Relaxed point defects in MgFeVP4O14 (P1)

Each is one defect in a periodic cell, named by the atoms that it adds and removes. Nearby atoms may have rearranged, and its site needn't be the most stable one. Unless it was free, the lattice is the bulk crystal's, which may come from another functional.

One Fe vacancy (Fe5Mg6O84P24V6, net moment 6 μB), relaxed in r2SCAN+U:
125
Lattice="-2.4664 -6.5029 -8.1373 -2.9873 -6.4983 -24.571 9.9822 -12.9204 -8.1677" pbc="T T T"
O 4.823 -24.672 -39.3
P -0.387 -18.189 -34.195
O 6.221 -20.649 -34.084
O 3.26 -18.895 -34.1
O 4.936 -22.473 -32.895
O 0.45 -18.227 -32.883
Mg 2.102 -19.537 -32.647
O -0.307 -15.52 -32.231
V 0.99 -16.737 -31.567
O 2.361 -18.21 -31.169
O 4.077 -19.719 -30.376
O 4.544 -17.24 -30.359
O -3.401 -13.232 -30.323
O 1.783 -15.668 -30.249
P 3.482 -18.256 -30.085
P -4.053 -11.794 -30.064
P 1.861 -14.377 -29.431
P 4.593 -20.834 -29.303
O 6.04 -20.496 -29.005
O -1.508 -14.184 -28.95
O 2.944 -18.207 -28.69
O -4.575 -11.743 -28.659
O 1.039 -14.418 -28.164
Fe 7.079 -19.629 -27.631
Fe -0.449 -13.273 -27.607
O 5.634 -18.402 -27.188
O -1.905 -12.004 -27.183
O 4.399 -16.559 -26.215
O -3.1 -10.102 -26.215
P 4.783 -18.094 -25.998
O 3.693 -14.196 -26.039
P -2.744 -11.649 -26.005
O 6.376 -20.6 -25.923
O 3.509 -18.913 -25.875
O -1.267 -14.239 -25.908
O 0.827 -12.556 -25.896
P 3.773 -15.494 -25.23
P -3.71 -9.066 -25.189
O 5.589 -18.128 -24.673
O 2.452 -15.995 -24.745
O -1.953 -11.702 -24.668
O -0.206 -9.599 -24.633
Mg 7.22 -19.454 -24.442
Mg -0.345 -13.101 -24.378
O 4.781 -15.148 -24.108
O -2.695 -8.835 -24.034
V 6.158 -16.62 -23.355
V -1.363 -10.193 -23.358
O 7.557 -18.167 -22.986
O -0.041 -11.692 -22.968
O 2.257 -10.933 -22.264
O 1.576 -13.32 -22.219
O -2.65 -10.862 -22.214
O 4.806 -17.251 -22.129
O 2.127 -15.686 -21.971
O 7 -15.603 -21.984
O -0.634 -9.155 -21.996
P 1.067 -11.854 -21.875
P 2.171 -14.426 -21.127
P -0.493 -7.892 -21.148
O 3.627 -14 -20.935
O 0.625 -11.69 -20.488
O 6.166 -14.302 -19.952
O 1.36 -14.419 -19.892
O -1.405 -7.866 -19.949
Fe 4.607 -13.172 -19.507
O 5.929 -18.428 -18.959
O 3.294 -11.885 -18.974
O 4.67 -16.554 -17.997
O 1.983 -10.073 -17.996
O 3.883 -14.218 -17.786
O 1.106 -12.445 -17.751
P 2.346 -11.652 -17.819
O -1.584 -5.921 -17.741
P 4.035 -15.51 -16.997
P 1.343 -9.054 -17.006
O 7.623 -15.936 -16.543
O 3.17 -11.669 -16.491
O 0.013 -9.593 -16.508
Mg 7.509 -19.355 -16.268
Mg 4.739 -12.983 -16.301
O 5.015 -15.155 -15.865
O -2.477 -8.745 -15.896
O 2.314 -8.705 -15.859
V 3.723 -10.201 -15.176
V 6.436 -16.598 -15.13
V -1.128 -10.277 -15.135
O 5.107 -11.761 -14.796
O -0.722 -6.799 -14.058
O 6.875 -13.227 -13.987
O 2.365 -10.849 -13.95
O -0.339 -9.188 -13.798
P -1.309 -5.36 -13.768
O 7.286 -15.618 -13.745
P 1.243 -11.807 -13.69
P 6.216 -11.781 -13.729
P -0.154 -7.92 -12.966
P 7.357 -14.348 -12.92
O 3.839 -14.05 -12.735
O 1.255 -7.569 -12.679
O 8.79 -14.034 -12.566
O -1.8 -5.248 -12.361
O 5.678 -11.75 -12.323
O -1.097 -7.881 -11.775
O 6.416 -14.342 -11.734
Fe 4.881 -13.222 -11.317
Fe -2.527 -6.701 -11.235
Mg 2.339 -6.708 -11.074
O 3.434 -11.997 -10.823
O 0.85 -5.418 -10.757
O -0.495 -3.523 -9.965
O 2.115 -10.2 -9.815
P 7.533 -11.591 -9.653
P -0.057 -5.058 -9.663
O 1.462 -7.831 -9.57
O -1.374 -5.874 -9.614
P -1.035 -2.522 -8.887
P 1.652 -9.061 -8.797
O 8.318 -11.62 -8.315
O 5.204 -9.611 -8.346
O 0.49 -5.004 -8.231
O 2.54 -5.138 -6.544
O 4.253 -6.787 -5.874
O 0.002 -4.241 -5.754
O 3.243 -5.313 -4.116

One O vacancy (Fe6Mg6O83P24V6), relaxed in r2SCAN+U:
125
Lattice="-2.4664 -6.5029 -8.1373 -2.9873 -6.4983 -24.571 9.9822 -12.9204 -8.1677" pbc="T T T"
O 4.829 -24.665 -39.37
O 6.1 -20.675 -34.154
P -0.36 -18.085 -34.218
O 3.207 -18.853 -34.116
O 4.933 -22.582 -32.929
O 0.409 -18.158 -32.877
Mg 6.944 -19.48 -32.659
Mg 2.046 -19.479 -32.643
V 1.008 -16.627 -31.569
O 2.346 -18.216 -31.163
O 4.054 -19.763 -30.41
O 4.556 -17.288 -30.37
O -3.423 -13.245 -30.411
O 1.859 -15.6 -30.217
P 3.473 -18.289 -30.11
P -4.037 -11.781 -30.133
P 4.626 -20.86 -29.356
P 1.939 -14.327 -29.405
O 6.07 -20.486 -29.095
O -1.483 -14.101 -29.065
O 2.959 -18.25 -28.699
O -4.576 -11.742 -28.731
O 1.071 -14.307 -28.169
Fe -0.457 -13.189 -27.702
O -1.93 -11.973 -27.256
O 5.652 -18.401 -27.231
O 4.46 -16.545 -26.225
O -3.093 -10.093 -26.235
O 6.327 -20.653 -26.075
P -2.758 -11.647 -26.06
P 4.817 -18.089 -26.035
O -1.168 -14.204 -26.044
O 3.718 -14.184 -26.006
O 0.806 -12.377 -25.984
O 3.515 -18.881 -25.916
P 3.833 -15.495 -25.223
P -3.75 -9.071 -25.221
O 2.506 -16.02 -24.763
O -0.214 -9.522 -24.82
O 5.606 -18.182 -24.702
O -1.97 -11.744 -24.73
Mg 7.22 -19.504 -24.526
Mg -0.325 -13.039 -24.503
O 4.83 -15.178 -24.093
O -2.778 -8.737 -24.073
V 6.21 -16.699 -23.353
V -1.391 -10.235 -23.383
O -0.004 -11.771 -23.026
O 7.632 -18.444 -22.943
O 4.829 -17.289 -22.156
O 1.756 -13.225 -22.198
O 2.128 -10.733 -22.197
O -2.641 -11.038 -22.145
O 2.101 -15.637 -21.994
O 7.036 -15.643 -22.016
O -0.598 -9.159 -22.033
P 1.091 -11.783 -21.939
P -0.471 -7.888 -21.226
P 2.181 -14.386 -21.149
O 3.624 -14.128 -20.779
O 0.549 -11.735 -20.538
O 1.224 -14.36 -19.977
O 6.226 -14.337 -19.981
O -1.355 -7.842 -20.001
Fe 4.702 -13.203 -19.482
Fe -2.871 -6.702 -19.546
O 3.227 -11.968 -19.053
O 5.87 -18.433 -18.978
O 2.045 -10.063 -18.101
O 4.706 -16.534 -17.993
P 2.379 -11.613 -17.879
O 3.974 -14.174 -17.801
O 1.07 -12.383 -17.758
O -1.602 -5.925 -17.82
P 1.383 -9.011 -17.126
P 4.055 -15.48 -17.01
O 0.044 -9.54 -16.704
O 7.546 -15.952 -16.642
O 3.161 -11.67 -16.54
Mg 4.8 -12.982 -16.295
O -2.585 -8.693 -15.983
O 2.352 -8.675 -15.971
O 5.019 -15.144 -15.855
V 6.419 -16.631 -15.159
V 3.743 -10.156 -15.225
V -1.18 -10.072 -15.246
O 5.09 -11.729 -14.802
O -0.563 -8.623 -14.155
O 6.806 -13.248 -14.012
O 2.376 -10.738 -13.992
O 7.251 -15.63 -13.781
P 1.304 -11.754 -13.738
P 6.209 -11.782 -13.74
P -1.268 -5.52 -13.654
P -0.372 -7.543 -13.101
P 7.328 -14.363 -12.954
O 1.127 -7.346 -12.871
O 3.907 -13.997 -12.68
O 8.77 -14.045 -12.639
O 5.696 -11.716 -12.33
O -1.921 -5.236 -12.309
O -1.117 -7.82 -11.798
O 6.432 -14.339 -11.736
Fe 2.196 -6.688 -11.39
Fe 4.939 -13.17 -11.267
Fe -2.636 -6.723 -11.248
O 0.768 -5.455 -10.878
O 3.482 -11.933 -10.82
O 2.269 -10.044 -9.852
O -0.487 -3.603 -9.943
P 7.507 -11.581 -9.655
O 1.509 -7.688 -9.674
P -0.079 -5.127 -9.696
O -1.358 -5.949 -9.552
P -1.116 -2.529 -8.973
P 1.621 -8.984 -8.867
O 5.188 -9.502 -8.436
O 0.717 -5.151 -8.369
O 8.291 -11.663 -8.324
Mg 2.356 -6.467 -8.147
O 2.61 -8.628 -7.737
O 2.656 -5.168 -6.663
O 4.377 -6.715 -5.885
O 0.023 -4.263 -5.817
O 3.245 -5.21 -4.194

One V vacancy (Fe6Mg6O84P24V5, net moment 1 μB), relaxed in r2SCAN+U:
125
Lattice="-2.4664 -6.5029 -8.1373 -2.9873 -6.4983 -24.571 9.9822 -12.9204 -8.1677" pbc="T T T"
O 4.753 -24.633 -39.33
O 0.941 -20.659 -37.178
O 6.172 -20.682 -34.172
P -0.355 -18.163 -34.201
O 3.268 -18.94 -34.147
O 4.932 -22.501 -32.922
O 0.447 -18.244 -32.875
Mg 2.075 -19.542 -32.687
Mg -5.382 -13.033 -32.686
O -0.336 -15.439 -32.242
V 1.032 -16.748 -31.564
O 2.453 -18.305 -31.208
O 4.645 -17.322 -30.468
O 4.212 -19.78 -30.399
O -3.528 -13.243 -30.369
O 1.903 -15.731 -30.201
P 3.551 -18.352 -30.147
P -4.084 -11.753 -30.054
P 1.958 -14.455 -29.39
P 4.631 -20.932 -29.318
O -1.517 -14.095 -29.052
O 6.07 -20.657 -28.972
O 3.051 -18.264 -28.742
O -4.719 -11.8 -28.686
O 1.05 -14.436 -28.181
Fe -0.42 -13.254 -27.681
O 5.614 -18.428 -27.225
O -1.904 -12.024 -27.228
O -3.131 -10.138 -26.263
O 4.376 -16.587 -26.208
P -2.753 -11.68 -26.053
O 6.236 -20.65 -25.995
P 4.782 -18.127 -26.027
O 3.645 -14.238 -25.998
O 3.497 -18.933 -25.904
O -1.099 -14.231 -25.943
O 0.84 -12.501 -25.942
P -3.73 -9.08 -25.255
P 3.77 -15.536 -25.202
O 5.589 -18.176 -24.706
O 2.461 -16.079 -24.677
O -1.959 -11.71 -24.718
O -0.214 -9.578 -24.712
Mg -0.344 -13.047 -24.449
O 4.786 -15.192 -24.096
O -2.703 -8.795 -24.117
V 6.179 -16.684 -23.398
V -1.348 -10.172 -23.415
O 7.583 -18.22 -23.041
O -0.073 -11.683 -22.984
O -2.663 -10.824 -22.283
O 4.788 -17.298 -22.184
O 1.512 -13.325 -22.22
O 2.203 -10.919 -22.155
O -0.617 -9.139 -22.053
O 2.03 -15.688 -21.999
O 6.997 -15.688 -22.008
P 1.039 -11.818 -21.88
P 2.115 -14.407 -21.165
P -0.503 -7.86 -21.215
O 3.579 -14.046 -20.949
O 0.515 -11.749 -20.49
O 6.151 -14.373 -20.006
O -1.368 -7.879 -19.976
O 1.313 -14.407 -19.903
Fe 4.649 -13.218 -19.551
Fe -2.9 -6.768 -19.478
O 5.912 -18.484 -19.041
O 3.323 -11.941 -19.035
O 4.71 -16.602 -18.069
O 2.023 -10.089 -18.128
O 1.115 -12.456 -17.859
P 2.359 -11.638 -17.915
O 4 -14.246 -17.787
O -1.584 -5.975 -17.785
P 1.356 -9.09 -17.096
P 4.085 -15.577 -17.039
O 0.03 -9.549 -16.655
O 3.143 -11.661 -16.555
O 7.579 -16.016 -16.517
Mg 4.721 -12.973 -16.344
Mg -2.757 -6.606 -16.308
O 5.101 -15.302 -15.893
O 2.401 -8.856 -15.93
O -2.588 -8.657 -15.926
V 6.465 -16.674 -15.182
V 3.647 -10.218 -15.187
Mg -1.102 -10.305 -15.144
O 5.037 -11.724 -14.825
O 6.755 -13.264 -14.063
O 2.479 -10.907 -14.062
O -0.623 -6.781 -14.076
O 7.214 -15.64 -13.825
P 1.288 -11.928 -13.788
P 6.177 -11.794 -13.765
O -0.151 -9.178 -13.799
P -1.275 -5.372 -13.822
P 7.34 -14.352 -13.001
P -0.111 -7.946 -12.982
O 8.781 -14.015 -12.743
O 1.276 -7.499 -12.587
O 5.656 -11.757 -12.359
O -1.79 -5.253 -12.421
O 6.472 -14.356 -11.767
O -1.093 -7.879 -11.814
Fe 4.933 -13.229 -11.276
Fe -2.524 -6.726 -11.32
Fe 2.279 -6.684 -11.093
O 3.496 -11.992 -10.807
O 0.83 -5.415 -10.746
O -0.564 -3.564 -9.961
O 2.181 -10.166 -9.83
P 7.551 -11.64 -9.716
O 1.465 -7.828 -9.654
O -1.432 -5.928 -9.713
P -0.114 -5.107 -9.631
P -1.075 -2.529 -8.91
P 1.683 -9.033 -8.808
O 8.343 -11.67 -8.376
O 5.245 -9.611 -8.425
O 0.348 -5.097 -8.217
O 2.705 -5.278 -6.669
O 4.497 -6.827 -5.875
O -0.062 -4.228 -5.657
O 3.379 -5.339 -4.19
